Relaxed structures from a DFT study of a vacancy of As in GaAs (F-43m)

They can include metastable forms and reference structures, such as a clean host or a free molecule. Learned potentials proposed many of the starting structures, and made any amorphous part.

A periodic cell (As107Ga108, net moment 1 μB), relaxed in HSE06:
215
Lattice="0 0 -17.0037 17.0042 0 0 0 -17.0043 0" pbc="T T T"
Ga 2.873 -14.193 -16.977
Ga 8.498 -14.169 -16.997
Ga 0.036 -11.282 -16.991
Ga 8.485 -8.499 -16.986
Ga 11.333 -5.673 -17.001
Ga 5.701 -5.638 -16.97
Ga 8.516 -2.824 -16.998
Ga 0.005 -0.004 -17.002
Ga 5.678 -0.011 -16.994
As 1.618 -9.858 -15.779
As 1.417 -15.59 -15.584
As 7.091 -15.593 -15.581
As 12.766 -15.575 -15.588
As 9.919 -12.753 -15.586
As 4.275 -12.745 -15.604
As 15.614 -12.73 -15.597
As 7.064 -9.936 -15.608
As 12.754 -9.918 -15.589
As 4.28 -7.113 -15.642
As 9.918 -7.086 -15.582
As 15.609 -7.095 -15.602
As 1.426 -4.256 -15.596
As 12.761 -4.26 -15.588
As 7.106 -4.22 -15.566
As 4.252 -1.42 -15.583
As 9.935 -1.41 -15.582
As 15.59 -1.422 -15.589
Ga 0.111 -8.517 -14.279
Ga 14.176 -17.002 -14.173
Ga 0.008 -14.159 -14.171
Ga 5.675 -14.169 -14.174
Ga 11.342 -14.163 -14.169
Ga 2.843 -11.321 -14.225
Ga 8.491 -11.336 -14.181
Ga 14.185 -11.327 -14.175
Ga 5.686 -8.5 -14.187
Ga 11.336 -8.504 -14.169
Ga 2.845 -5.701 -14.212
Ga 8.509 -5.664 -14.163
Ga 14.185 -5.681 -14.176
Ga 0.007 -2.841 -14.175
Ga 5.674 -2.824 -14.156
Ga 11.346 -2.838 -14.168
Ga 2.839 -0.002 -14.166
Ga 8.511 -0.001 -14.161
As 4.255 -15.586 -12.752
As 15.592 -15.581 -12.759
As 7.086 -12.753 -12.753
As 1.43 -12.73 -12.778
As 12.762 -12.742 -12.755
As 4.258 -9.92 -12.775
As 9.916 -9.922 -12.757
As 15.645 -9.902 -12.812
As 1.435 -7.097 -12.776
As 7.09 -7.086 -12.755
As 12.759 -7.089 -12.756
As 4.255 -4.272 -12.774
As 15.592 -4.256 -12.758
As 1.42 -1.422 -12.755
As 12.758 -1.415 -12.753
As 9.924 -15.58 -12.748
As 9.927 -4.251 -12.745
As 7.09 -1.41 -12.737
Ga 2.838 -14.155 -11.353
Ga 0.007 -11.329 -11.355
Ga 2.849 -8.51 -11.35
Ga 14.197 -8.508 -11.362
Ga 0.008 -5.682 -11.354
Ga 5.669 -16.997 -11.324
Ga 8.503 -14.163 -11.33
Ga 14.172 -14.167 -11.339
Ga 5.667 -11.329 -11.345
Ga 11.337 -11.331 -11.335
Ga 8.503 -8.504 -11.337
Ga 5.671 -5.673 -11.339
Ga 11.341 -5.674 -11.331
Ga 2.839 -2.85 -11.349
Ga 8.504 -2.838 -11.326
Ga 14.173 -2.837 -11.339
Ga 0.003 0.001 -11.342
Ga 11.338 0 -11.334
As 1.419 -15.576 -9.933
As 7.084 -15.575 -9.906
As 12.753 -15.582 -9.919
As 4.252 -12.746 -9.923
As 9.917 -12.742 -9.91
As 15.589 -12.742 -9.93
As 1.42 -9.916 -9.927
As 7.083 -9.918 -9.918
As 12.753 -9.909 -9.92
As 4.251 -7.088 -9.922
As 9.916 -7.089 -9.913
As 15.592 -7.089 -9.926
As 1.418 -4.261 -9.928
As 7.084 -4.26 -9.912
As 12.753 -4.251 -9.919
As 4.253 -1.429 -9.921
As 9.919 -1.415 -9.914
As 15.588 -1.415 -9.924
Ga 8.499 -17.002 -8.496
Ga 11.333 -14.167 -8.5
Ga 16.999 -14.168 -8.513
Ga 5.668 -14.149 -8.491
Ga 2.836 -11.331 -8.508
Ga 8.497 -11.327 -8.487
Ga 14.165 -11.335 -8.508
Ga 0.006 -8.502 -8.507
Ga 5.666 -8.502 -8.501
Ga 11.31 -8.508 -8.476
Ga 2.835 -5.672 -8.503
Ga 8.496 -5.681 -8.488
Ga 14.166 -5.675 -8.506
Ga -0.002 -2.84 -8.513
Ga 5.664 -2.847 -8.493
Ga 11.333 -2.837 -8.499
Ga 2.83 0.001 -8.519
Ga 14.167 -0.001 -8.506
As 4.256 -15.593 -7.092
As 9.913 -15.581 -7.08
As 15.581 -15.581 -7.091
As 1.417 -12.752 -7.091
As 7.075 -12.73 -7.058
As 12.743 -12.742 -7.083
As 4.247 -9.917 -7.082
As 15.583 -9.913 -7.089
As 1.413 -7.083 -7.084
As 7.07 -7.095 -7.063
As 12.746 -7.089 -7.081
As 4.248 -4.266 -7.071
As 9.914 -4.256 -7.081
As 15.58 -4.252 -7.093
As 1.413 -1.412 -7.1
As 7.083 -1.422 -7.083
As 12.748 -1.415 -7.085
As 9.86 -9.902 -7.027
Ga 2.818 -14.193 -5.685
Ga 8.501 -14.159 -5.66
Ga 14.159 -14.168 -5.673
Ga 11.317 -11.329 -5.661
Ga 16.988 -11.347 -5.684
Ga 2.86 -8.472 -5.671
Ga 14.165 -8.502 -5.662
Ga 11.318 -5.682 -5.66
Ga 17 -5.66 -5.672
Ga 2.832 -2.825 -5.681
Ga 8.497 -2.841 -5.661
Ga 14.159 -2.84 -5.67
Ga 5.67 -0.004 -5.664
Ga 11.33 0.001 -5.665
Ga 16.992 -0.006 -5.68
Ga 5.681 -11.282 -5.632
Ga 8.393 -8.517 -5.557
Ga 5.658 -5.689 -5.637
As 1.413 -15.601 -4.255
As 7.088 -15.59 -4.251
As 4.293 -12.787 -4.263
As 15.581 -12.752 -4.251
As 1.404 -9.882 -4.264
As 15.588 -7.083 -4.255
As 1.399 -4.219 -4.269
As 4.252 -1.421 -4.253
As 15.572 -1.412 -4.255
As 12.739 -15.576 -4.249
As 9.894 -12.73 -4.238
As 12.745 -9.916 -4.248
As 4.241 -7.101 -4.197
As 9.896 -7.097 -4.233
As 7.076 -4.256 -4.242
As 12.744 -4.261 -4.25
As 9.917 -1.422 -4.248
As 6.893 -9.858 -4.05
Ga 2.628 -11.559 -3.04
Ga 16.987 -14.193 -2.85
Ga 2.802 -5.641 -2.866
Ga 5.695 -14.194 -2.795
Ga 11.319 -14.155 -2.83
Ga 8.447 -11.321 -2.826
Ga 14.164 -11.331 -2.832
Ga 11.322 -8.51 -2.82
Ga 17.001 -8.472 -2.808
Ga 8.46 -5.701 -2.823
Ga 14.169 -5.672 -2.833
Ga 11.323 -2.85 -2.829
Ga 5.661 -2.839 -2.823
Ga 16.991 -2.825 -2.836
Ga 2.834 -0.013 -2.835
Ga 8.506 -0.002 -2.829
Ga 14.154 0.001 -2.838
Ga 5.274 -8.558 -2.432
As 4.254 -15.609 -1.414
As 9.92 -15.586 -1.413
As 15.58 -15.593 -1.412
As 1.405 -12.787 -1.376
As 7.069 -12.745 -1.393
As 12.749 -12.746 -1.416
As 9.897 -9.92 -1.41
As 15.59 -9.917 -1.421
As 1.47 -7.1 -1.427
As 7.03 -7.113 -1.388
As 12.75 -7.088 -1.417
As 4.251 -4.263 -1.417
As 9.898 -4.272 -1.413
As 15.601 -4.265 -1.42
As 1.415 -1.421 -1.417
As 7.089 -1.42 -1.416
As 12.751 -1.429 -1.415
Ga 3.234 -8.557 -0.394
Ga 5.565 -11.244 -0.104
Ga 11.348 -16.997 0.001
Ga 14.182 -14.149 0
Ga 11.327 -11.328 -0.001
Ga 14.172 -8.502 -0.002
Ga 0.031 -5.688 -0.01
Ga 2.845 -2.839 -0.007
Ga 14.179 -2.847 -0.004

A periodic cell (As107Ga108, charge +1), relaxed in HSE06:
215
Lattice="0 0 -17.0037 17.0042 0 0 0 -17.0043 0" pbc="T T T"
Ga 2.784 -14.192 -16.99
Ga 8.503 -8.52 -16.998
Ga 5.696 -5.696 -16.981
Ga 11.329 -5.683 -16.999
Ga 14.139 -2.864 -16.974
Ga 8.524 -2.847 -16.991
Ga 3.07 -3.086 -16.752
As 1.357 -15.76 -15.762
As 7.083 -15.586 -15.585
As 12.755 -15.596 -15.595
As 4.229 -12.774 -15.595
As 9.922 -12.757 -15.589
As 15.595 -12.772 -15.602
As 1.414 -9.924 -15.588
As 7.075 -9.934 -15.587
As 12.76 -9.928 -15.588
As 4.251 -7.096 -15.583
As 9.915 -7.1 -15.582
As 15.583 -7.084 -15.583
As 1.372 -4.284 -15.554
As 7.098 -4.259 -15.579
As 12.723 -4.269 -15.569
As 4.278 -1.386 -15.561
As 9.925 -1.417 -15.582
As 15.609 -1.431 -15.649
Ga 0.006 -14.264 -14.263
Ga 2.783 -16.988 -14.191
Ga 5.656 -14.173 -14.172
Ga 11.342 -14.175 -14.175
Ga 2.825 -11.35 -14.172
Ga 14.179 -11.35 -14.175
Ga 8.502 -11.343 -14.171
Ga 5.669 -8.516 -14.161
Ga 11.341 -8.513 -14.166
Ga 17.002 -8.506 -14.174
Ga 8.51 -5.683 -14.155
Ga 14.161 -5.673 -14.165
Ga 11.329 -2.839 -14.155
Ga 16.975 -2.809 -14.161
Ga 8.506 -0.003 -14.171
Ga 14.195 -0.005 -14.206
Ga 2.849 -5.696 -14.142
Ga 5.696 -2.857 -14.142
As 4.23 -15.596 -12.773
As 9.922 -15.59 -12.757
As 15.595 -15.602 -12.773
As 1.401 -12.805 -12.805
As 7.08 -12.759 -12.759
As 12.756 -12.757 -12.758
As 4.242 -9.93 -12.753
As 9.917 -9.925 -12.753
As 15.589 -9.925 -12.757
As 15.583 -4.254 -12.754
As 1.414 -1.421 -12.754
As 12.772 -1.42 -12.772
As 1.41 -7.095 -12.743
As 7.081 -7.092 -12.746
As 12.753 -7.092 -12.746
As 4.251 -4.255 -12.742
As 9.915 -4.256 -12.738
As 7.092 -1.414 -12.743
Ga 0.002 -11.359 -11.36
Ga 2.825 -14.172 -11.349
Ga 8.502 -14.172 -11.342
Ga 14.178 -14.175 -11.35
Ga 5.667 -11.339 -11.338
Ga 11.338 -11.339 -11.338
Ga 2.834 -8.51 -11.328
Ga 8.505 -8.507 -11.331
Ga 14.174 -8.507 -11.331
Ga 5.669 -5.677 -11.322
Ga 11.341 -5.672 -11.325
Ga 17.002 -5.664 -11.332
Ga 2.828 -2.836 -11.33
Ga 8.502 -2.84 -11.318
Ga 14.17 -2.835 -11.335
Ga 5.651 -0.002 -11.346
Ga 11.349 -0.004 -11.348
Ga 17.001 -0.004 -11.337
As 1.413 -15.587 -9.924
As 7.075 -15.589 -9.933
As 12.759 -15.588 -9.928
As 4.242 -12.754 -9.929
As 9.917 -12.753 -9.924
As 15.588 -12.756 -9.926
As 1.405 -9.919 -9.92
As 7.081 -9.919 -9.919
As 12.752 -9.919 -9.919
As 4.242 -7.085 -9.908
As 9.917 -7.085 -9.913
As 15.589 -7.081 -9.913
As 1.414 -4.25 -9.914
As 7.075 -4.25 -9.904
As 12.76 -4.25 -9.911
As 4.245 -1.417 -9.919
As 9.932 -1.418 -9.919
As 15.586 -1.417 -9.919
Ga 8.502 -16.999 -8.517
Ga 5.668 -14.163 -8.514
Ga 11.34 -14.168 -8.512
Ga 17.001 -14.173 -8.507
Ga 2.833 -11.329 -8.509
Ga 8.504 -11.333 -8.505
Ga 14.174 -11.331 -8.507
Ga 0.002 -8.478 -8.479
Ga 5.667 -8.5 -8.499
Ga 11.338 -8.5 -8.499
Ga 2.825 -5.666 -8.488
Ga 8.502 -5.667 -8.495
Ga 14.179 -5.663 -8.488
Ga 5.651 -2.833 -8.491
Ga 11.35 -2.831 -8.489
Ga 17.001 -2.83 -8.5
Ga 2.827 0.001 -8.507
Ga 14.169 0 -8.503
As 4.249 -15.584 -7.095
As 9.915 -15.583 -7.099
As 15.581 -15.582 -7.087
As 1.408 -12.743 -7.095
As 7.08 -12.747 -7.091
As 12.752 -12.745 -7.093
As 4.242 -9.909 -7.084
As 9.917 -9.914 -7.085
As 15.588 -9.912 -7.082
As 7.08 -7.079 -7.079
As 12.756 -7.08 -7.081
As 4.229 -4.242 -7.064
As 9.922 -4.249 -7.081
As 15.595 -4.236 -7.066
As 1.414 -1.412 -7.084
As 7.089 -1.42 -7.091
As 12.771 -1.415 -7.067
As 1.401 -7.033 -7.033
Ga 5.69 -16.982 -5.689
Ga 11.329 -17.001 -5.682
Ga 8.509 -14.157 -5.681
Ga 14.16 -14.165 -5.673
Ga 2.847 -14.143 -5.695
Ga 5.668 -11.324 -5.675
Ga 11.34 -11.326 -5.671
Ga 17.001 -11.331 -5.666
Ga 2.825 -8.488 -5.666
Ga 8.502 -8.496 -5.666
Ga 14.178 -8.488 -5.663
Ga 5.656 -5.666 -5.665
Ga 11.342 -5.663 -5.663
Ga 8.506 -2.833 -5.666
Ga 16.973 -0.021 -5.678
Ga 0.006 -5.575 -5.575
Ga 2.784 -2.848 -5.646
Ga 14.193 -2.829 -5.634
As 1.371 -15.554 -4.284
As 7.096 -15.581 -4.257
As 12.724 -15.57 -4.269
As 15.581 -12.751 -4.257
As 4.249 -12.744 -4.254
As 9.915 -12.739 -4.255
As 1.413 -9.914 -4.251
As 12.759 -9.91 -4.25
As 7.083 -4.252 -4.252
As 4.27 -1.447 -4.267
As 9.924 -1.417 -4.255
As 7.075 -9.905 -4.25
As 4.23 -7.065 -4.243
As 9.922 -7.081 -4.248
As 15.595 -7.065 -4.236
As 12.755 -4.242 -4.242
As 15.608 -1.402 -4.196
As 1.357 -4.076 -4.078
Ga 3.035 -16.777 -3.062
Ga 14.141 -16.974 -2.864
Ga 5.69 -14.149 -2.856
Ga 8.524 -16.994 -2.845
Ga 11.329 -14.156 -2.837
Ga 16.973 -14.16 -2.813
Ga 2.827 -11.331 -2.835
Ga 8.502 -11.321 -2.839
Ga 14.168 -11.335 -2.834
Ga 5.652 -8.492 -2.832
Ga 11.349 -8.49 -2.83
Ga 17.001 -8.501 -2.83
Ga 8.506 -5.667 -2.831
Ga 2.783 -5.647 -2.85
Ga 14.195 -5.632 -2.829
Ga 5.71 -2.819 -2.818
Ga 11.341 -2.826 -2.825
Ga 0.068 -2.476 -2.485
As 4.27 -15.571 -1.387
As 9.924 -15.583 -1.417
As 15.607 -15.643 -1.432
As 1.414 -12.754 -1.422
As 12.771 -12.771 -1.419
As 7.089 -12.747 -1.414
As 4.245 -9.919 -1.417
As 9.932 -9.919 -1.416
As 15.586 -9.919 -1.417
As 1.414 -7.084 -1.413
As 7.092 -7.095 -1.42
As 12.772 -7.066 -1.414
As 4.279 -4.277 -1.447
As 9.925 -4.256 -1.417
As 15.609 -4.189 -1.403
As 7.124 -1.418 -1.416
As 12.763 -1.416 -1.418
Ga 0.068 -0.348 -0.358
Ga 8.506 -14.172 -0.001
Ga 14.193 -14.204 -0.005
Ga 5.651 -11.347 -0.001
Ga 11.35 -11.349 -0.003
Ga 17.001 -11.338 -0.004
Ga 2.828 -8.508 0.002
Ga 14.17 -8.503 0.001
Ga 16.974 -5.677 -0.025
Ga 5.71 -0.015 -0.015
Ga 11.341 -0.009 -0.008

A periodic cell (As107Ga108, charge +3), relaxed in HSE06:
215
Lattice="0 0 -17.0037 17.0042 0 0 0 -17.0043 0" pbc="T T T"
As 1.414 -15.59 -15.59
As 7.093 -15.6 -15.599
As 12.753 -15.588 -15.587
As 4.247 -12.756 -15.595
As 9.925 -12.758 -15.592
As 15.586 -12.756 -15.589
As 1.404 -9.91 -15.6
As 7.085 -9.918 -15.624
As 12.766 -9.927 -15.599
As 4.244 -7.078 -15.594
As 9.922 -7.081 -15.595
As 15.587 -7.082 -15.59
As 1.415 -4.249 -15.588
As 7.076 -4.238 -15.6
As 12.756 -4.248 -15.59
As 4.247 -1.417 -15.59
As 9.922 -1.416 -15.589
As 15.587 -1.416 -15.589
Ga 5.65 -14.208 -14.208
Ga 11.34 -14.174 -14.172
Ga 16.997 -14.18 -14.179
Ga 2.795 -11.354 -14.208
Ga 8.491 -11.326 -14.227
Ga 14.177 -11.339 -14.174
Ga 5.677 -8.511 -14.229
Ga 11.374 -8.484 -14.207
Ga 16.997 -8.5 -14.176
Ga 2.829 -5.664 -14.174
Ga 14.177 -5.658 -14.179
Ga 8.52 -5.629 -14.209
Ga 5.666 -2.827 -14.176
Ga 11.346 -2.827 -14.179
Ga 17.002 -2.832 -14.175
Ga 2.825 -0.007 -14.179
Ga 8.505 -0.006 -14.174
Ga 14.172 -0.002 -14.174
As 4.247 -15.596 -12.756
As 9.925 -15.593 -12.757
As 15.586 -15.589 -12.755
As 1.408 -12.756 -12.757
As 7.127 -12.785 -12.784
As 12.758 -12.759 -12.757
As 9.951 -9.961 -12.784
As 4.218 -9.876 -12.786
As 15.587 -9.919 -12.76
As 1.41 -7.078 -12.76
As 7.042 -7.052 -12.786
As 12.761 -7.081 -12.756
As 4.244 -4.244 -12.76
As 9.922 -4.243 -12.757
As 15.587 -4.247 -12.756
As 1.413 -1.417 -12.756
As 7.085 -1.417 -12.76
As 12.756 -1.416 -12.755
Ga 5.355 -11.648 -11.649
Ga 8.813 -8.189 -11.649
Ga 2.796 -14.208 -11.354
Ga 11.374 -5.631 -11.354
Ga 8.492 -14.229 -11.324
Ga 14.177 -14.176 -11.337
Ga 11.395 -11.326 -11.324
Ga 16.985 -11.348 -11.347
Ga 2.775 -8.511 -11.327
Ga 14.19 -8.491 -11.347
Ga 16.997 -5.662 -11.339
Ga 5.677 -5.609 -11.327
Ga 2.828 -2.827 -11.339
Ga 8.514 -2.815 -11.347
Ga 14.177 -2.827 -11.342
Ga 5.657 -0.019 -11.347
Ga 11.342 -0.007 -11.337
Ga 16.997 -0.007 -11.342
As 9.953 -12.787 -9.959
As 4.218 -7.052 -9.962
As 1.405 -15.6 -9.911
As 7.086 -15.626 -9.918
As 12.767 -15.601 -9.925
As 4.22 -12.786 -9.877
As 15.588 -12.761 -9.919
As 1.38 -9.919 -9.92
As 12.792 -9.92 -9.918
As 9.951 -7.054 -9.877
As 15.587 -7.078 -9.919
As 1.403 -4.238 -9.928
As 7.085 -4.213 -9.92
As 12.766 -4.239 -9.911
As 4.244 -1.417 -9.919
As 9.927 -1.418 -9.919
As 15.587 -1.417 -9.918
Ga 5.68 -14.229 -8.512
Ga 11.376 -14.21 -8.481
Ga 16.999 -14.176 -8.499
Ga 2.777 -11.326 -8.513
Ga 14.191 -11.349 -8.489
Ga 11.395 -8.514 -8.512
Ga 16.985 -8.491 -8.49
Ga 14.177 -5.664 -8.499
Ga 2.795 -5.629 -8.484
Ga 8.492 -5.61 -8.512
Ga 5.657 -2.815 -8.49
Ga 11.342 -2.829 -8.498
Ga 16.998 -2.828 -8.495
Ga 2.83 -0.006 -8.499
Ga 8.515 -0.021 -8.489
Ga 14.178 -0.008 -8.494
Ga 8.816 -11.65 -8.188
Ga 5.355 -8.189 -8.191
As 4.247 -15.593 -7.079
As 9.925 -15.597 -7.08
As 15.589 -15.59 -7.081
As 1.412 -12.758 -7.08
As 7.045 -12.787 -7.051
As 12.763 -12.758 -7.08
As 4.22 -9.961 -7.053
As 9.953 -9.879 -7.051
As 15.588 -9.92 -7.077
As 1.408 -7.081 -7.082
As 7.127 -7.054 -7.053
As 12.759 -7.081 -7.079
As 4.247 -4.243 -7.082
As 9.925 -4.246 -7.08
As 15.586 -4.249 -7.082
As 1.415 -1.416 -7.082
As 7.086 -1.418 -7.077
As 12.756 -1.419 -7.081
Ga 2.832 -14.174 -5.664
Ga 14.179 -14.182 -5.656
Ga 16.999 -11.339 -5.662
Ga 14.177 -8.501 -5.662
Ga 11.34 -5.666 -5.664
Ga 16.997 -5.659 -5.658
Ga 2.825 -2.827 -5.658
Ga 8.506 -2.829 -5.662
Ga 14.172 -2.834 -5.662
Ga 0 -0.002 -5.662
Ga 5.667 -0.007 -5.662
Ga 11.348 -0.009 -5.656
Ga 8.523 -14.21 -5.628
Ga 11.376 -11.357 -5.628
Ga 5.68 -11.326 -5.609
Ga 2.796 -8.484 -5.63
Ga 8.492 -8.514 -5.609
Ga 5.65 -5.63 -5.63
As 1.417 -15.588 -4.251
As 12.753 -4.251 -4.251
As 7.079 -15.601 -4.237
As 12.757 -15.592 -4.247
As 4.247 -12.759 -4.246
As 9.924 -12.758 -4.241
As 15.589 -12.757 -4.248
As 1.405 -9.927 -4.238
As 7.086 -9.92 -4.212
As 12.767 -9.913 -4.238
As 4.247 -7.081 -4.243
As 9.925 -7.081 -4.245
As 15.586 -7.083 -4.249
As 1.414 -4.248 -4.248
As 7.093 -4.239 -4.238
As 4.248 -1.416 -4.249
As 9.923 -1.419 -4.248
As 15.588 -1.417 -4.249
Ga 0 -14.176 -2.832
Ga 5.667 -14.176 -2.827
Ga 11.348 -14.182 -2.825
Ga 2.83 -11.339 -2.828
Ga 8.515 -11.349 -2.813
Ga 14.178 -11.345 -2.826
Ga 5.657 -8.491 -2.815
Ga 11.342 -8.501 -2.828
Ga 16.997 -8.496 -2.827
Ga 2.825 -5.658 -2.827
Ga 8.505 -5.664 -2.828
Ga 14.172 -5.664 -2.832
Ga 5.662 -2.827 -2.827
Ga 11.342 -2.834 -2.832
Ga 17.002 -2.831 -2.831
Ga 2.83 -0.002 -2.832
Ga 8.511 -0.008 -2.826
Ga 14.174 -0.004 -2.83
As 4.248 -15.589 -1.418
As 9.923 -15.59 -1.415
As 15.588 -15.589 -1.417
As 1.415 -12.756 -1.418
As 7.086 -12.761 -1.416
As 12.756 -12.757 -1.415
As 4.244 -9.919 -1.417
As 9.927 -9.92 -1.416
As 15.587 -9.92 -1.417
As 1.413 -7.082 -1.417
As 7.085 -7.078 -1.417
As 12.756 -7.083 -1.418
As 4.247 -4.247 -1.417
As 9.922 -4.249 -1.418
As 15.587 -4.249 -1.418
As 1.415 -1.416 -1.418
As 7.086 -1.417 -1.417
As 12.755 -1.417 -1.417
Ga 2.825 -14.18 -0.007
Ga 8.506 -14.176 -0.005
Ga 14.172 -14.176 -0.001
Ga 5.657 -11.348 -0.019
Ga 11.342 -11.339 -0.005
Ga 16.998 -11.343 -0.006
Ga 2.828 -8.5 -0.007
Ga 8.514 -8.491 -0.019
Ga 14.177 -8.496 -0.007
Ga 5.666 -5.662 -0.007
Ga 11.346 -5.659 -0.007
Ga 17.002 -5.663 -0.002
Ga 2.829 -2.832 -0.002
Ga 8.51 -2.828 -0.006
Ga 14.173 -2.831 -0.003
Ga 5.662 -0.007 -0.007
Ga 11.342 -0.002 -0.001
Ga 17.002 -0.003 -0.003
